Relaxed structures: R-3m NaInSe2(10-14) on Fm-3m ThO2(110)

2 cells of NaInSe2(10-14) on 3 of ThO2(110), with [1-210] along [1-10]; the film is strained by +1.2% and −0.7% in the plane and +0.2% along its normal. The learned potential PET-MAD placed the film on the substrate, for up to three pairs of terminations. DFT then relaxed up to 6 Å on each side of the interface, with the rest of the substrate held and the rest of the film rigid, and the same atoms of each slab alone.

The interface (16 In, 16 Na, 60 O, 32 Se and 30 Th atoms), relaxed in r2SCAN+rVV10:
154
Lattice="3.9524 0 0 0 16.7688 0 0 0 53.76" pbc="T T F"
O 0 1.472 6.562
O 0 4.104 6.564
O 0 7.061 6.562
O 0 9.694 6.564
O 0 12.651 6.562
O 0 15.283 6.564
Th 1.982 2.789 6.668
Th 1.982 8.378 6.668
Th 1.982 13.968 6.668
Th 0.002 5.585 8.338
Th 0.002 11.175 8.338
Th 0.002 16.765 8.338
O 1.979 1.411 8.463
O 1.977 4.168 8.464
O 1.979 7 8.463
O 1.977 9.758 8.464
O 1.979 12.59 8.463
O 1.977 15.347 8.464
O 3.951 1.395 10.438
O 3.952 4.188 10.436
O 3.951 6.985 10.438
O 3.952 9.777 10.436
O 3.951 12.574 10.438
O 3.952 15.367 10.436
Th 1.978 2.793 10.457
Th 1.978 8.383 10.457
Th 1.978 13.973 10.457
Th 0 0 12.407
O 1.976 1.397 12.407
O 1.976 4.192 12.407
Th 0 5.59 12.407
O 1.976 6.987 12.407
O 1.976 9.782 12.407
Th 0 11.179 12.407
O 1.976 12.577 12.407
O 1.976 15.371 12.407
O 0 1.397 14.383
Th 1.976 2.795 14.383
O 0 4.192 14.383
O 0 6.987 14.383
Th 1.976 8.384 14.383
O 0 9.782 14.383
O 0 12.577 14.383
Th 1.976 13.974 14.383
O 0 15.371 14.383
Th 0 0 16.36
O 1.976 1.397 16.36
O 1.976 4.192 16.36
Th 0 5.59 16.36
O 1.976 6.987 16.36
O 1.976 9.782 16.36
Th 0 11.179 16.36
O 1.976 12.577 16.36
O 1.976 15.371 16.36
O 0 1.397 18.336
Th 1.976 2.795 18.336
O 0 4.192 18.336
O 0 6.987 18.336
Th 1.976 8.384 18.336
O 0 9.782 18.336
O 0 12.577 18.336
Th 1.976 13.974 18.336
O 0 15.371 18.336
O 1.976 1.384 20.282
O 1.976 4.206 20.282
Th 0.001 5.607 20.281
O 1.976 6.995 20.328
O 1.976 9.778 20.326
Th 0.001 11.179 20.293
O 1.976 12.584 20.32
O 1.976 15.367 20.328
Th 0.001 16.756 20.28
O 0 1.395 22.231
O 0 4.189 22.223
Th 1.977 2.796 22.276
O 0 6.998 22.344
O 0 9.79 22.268
O 0 12.58 22.259
O 0 15.373 22.346
Th 1.977 8.428 22.391
Th 1.976 13.939 22.378
Th 0.001 0.06 24.125
O 1.976 4.226 24.145
Th 0.001 5.528 24.12
O 1.976 9.879 24.14
Th 0.001 11.192 24.138
O 1.976 12.48 24.104
O 1.976 1.369 24.156
O 1.977 6.921 24.487
O 1.976 15.447 24.488
Na 1.977 2.807 26.135
Se 0 13.31 26.749
In 1.977 7.128 26.761
In 1.976 15.14 26.757
Se 0.001 9.021 26.861
Se 0.001 0.42 27.045
Se 0.001 5.173 27.037
Na 1.977 11.199 27.177
Se 1.977 7.071 29.621
Se 1.977 15.334 29.644
In 0.001 0.48 29.837
Na 0.002 4.679 29.824
In 0.001 8.916 29.789
Na 0.002 13.136 29.765
Se 1.978 2.398 29.852
Se 1.978 10.851 29.914
Se 0.001 0.519 32.576
Se 0.001 8.904 32.576
In 1.978 2.434 32.659
Se 0.004 4.351 32.746
Na 1.979 6.628 32.661
In 1.978 10.818 32.659
Se 0.004 12.735 32.746
Na 1.979 15.012 32.661
Na 0.002 0.176 35.536
Se 1.977 2.452 35.451
In 0.002 4.367 35.533
Na 0.002 8.561 35.536
Se 1.977 10.837 35.451
In 0.002 12.751 35.533
Se 1.98 6.284 35.621
Se 1.98 14.668 35.621
Se 0.001 4.385 38.325
Se 0.001 12.77 38.325
Na 1.979 2.109 38.411
In 1.978 6.3 38.408
Na 1.979 10.494 38.411
In 1.978 14.684 38.408
Se 0.004 8.217 38.496
Se 0.004 16.601 38.496
Se 1.977 6.318 41.2
Se 1.977 14.703 41.2
Na 0.002 4.043 41.285
In 0.002 8.233 41.283
Na 0.002 12.427 41.285
In 0.002 16.617 41.283
Se 1.98 1.765 41.371
Se 1.98 10.15 41.371
Se 0.004 3.732 44.103
Se 0.002 8.257 44.078
Se 0.004 12.117 44.103
Se 0.002 16.641 44.078
In 1.98 1.778 44.175
Na 1.98 6.001 44.223
In 1.98 10.162 44.175
Na 1.98 14.386 44.223
In 0.006 3.898 46.757
In 0.006 12.282 46.757
Se 1.978 1.938 46.942
Se 1.978 10.322 46.942
Na 0.008 7.969 47.043
Na 0.008 16.353 47.043
Se 1.983 5.657 47.236
Se 1.983 14.041 47.236

The strained slab of R-3m NaInSe2(10-14) alone (16 In, 16 Na and 32 Se atoms), relaxed in r2SCAN+rVV10:
64
Lattice="3.9524 0 0 0 16.7688 0 0 0 33.6" pbc="T T F"
Se 0.003 5.069 6.531
Se 0.005 13.454 6.53
Na 1.983 2.747 6.708
Na 1.977 11.131 6.707
Se 0.003 0.388 6.822
Se 0.003 8.773 6.822
In 1.979 6.819 7.015
In 1.981 15.204 7.015
Na 0.003 4.697 9.545
Na 0.004 13.081 9.543
In 0.003 0.538 9.6
In 0.003 8.923 9.6
Se 1.979 2.445 9.68
Se 1.979 6.965 9.667
Se 1.98 10.83 9.68
Se 1.98 15.35 9.667
Se 0.002 0.551 12.408
Se 0.002 8.936 12.408
In 1.979 2.466 12.491
Na 1.98 6.66 12.493
In 1.979 10.85 12.491
Na 1.98 15.044 12.493
Se 0.005 4.383 12.578
Se 0.005 12.767 12.578
Se 1.978 2.484 15.282
Se 1.978 10.869 15.282
Na 0.003 0.208 15.368
In 0.003 4.399 15.365
Na 0.003 8.593 15.368
In 0.003 12.783 15.365
Se 1.981 6.316 15.453
Se 1.981 14.7 15.453
Na 1.98 2.142 18.242
Se 0.002 4.417 18.157
In 1.979 6.332 18.24
Na 1.98 10.526 18.242
Se 0.002 12.802 18.157
In 1.979 14.716 18.24
Se 0.005 8.249 18.328
Se 0.005 16.633 18.328
Se 1.978 6.35 21.032
Se 1.978 14.735 21.032
Na 0.003 4.075 21.117
In 0.003 8.265 21.115
Na 0.003 12.459 21.117
In 0.003 16.649 21.115
Se 1.981 1.798 21.203
Se 1.981 10.182 21.203
Se 0.005 3.764 23.935
Se 0.003 8.289 23.909
Se 0.005 12.149 23.935
Se 0.003 16.673 23.909
In 1.981 1.81 24.007
In 1.981 10.194 24.007
Na 1.981 6.033 24.055
Na 1.981 14.418 24.055
In 0.007 3.93 26.588
In 0.007 12.314 26.588
Se 1.979 1.97 26.774
Se 1.979 10.354 26.774
Na 0.009 8.001 26.875
Na 0.009 16.385 26.875
Se 1.984 5.689 27.068
Se 1.984 14.073 27.068
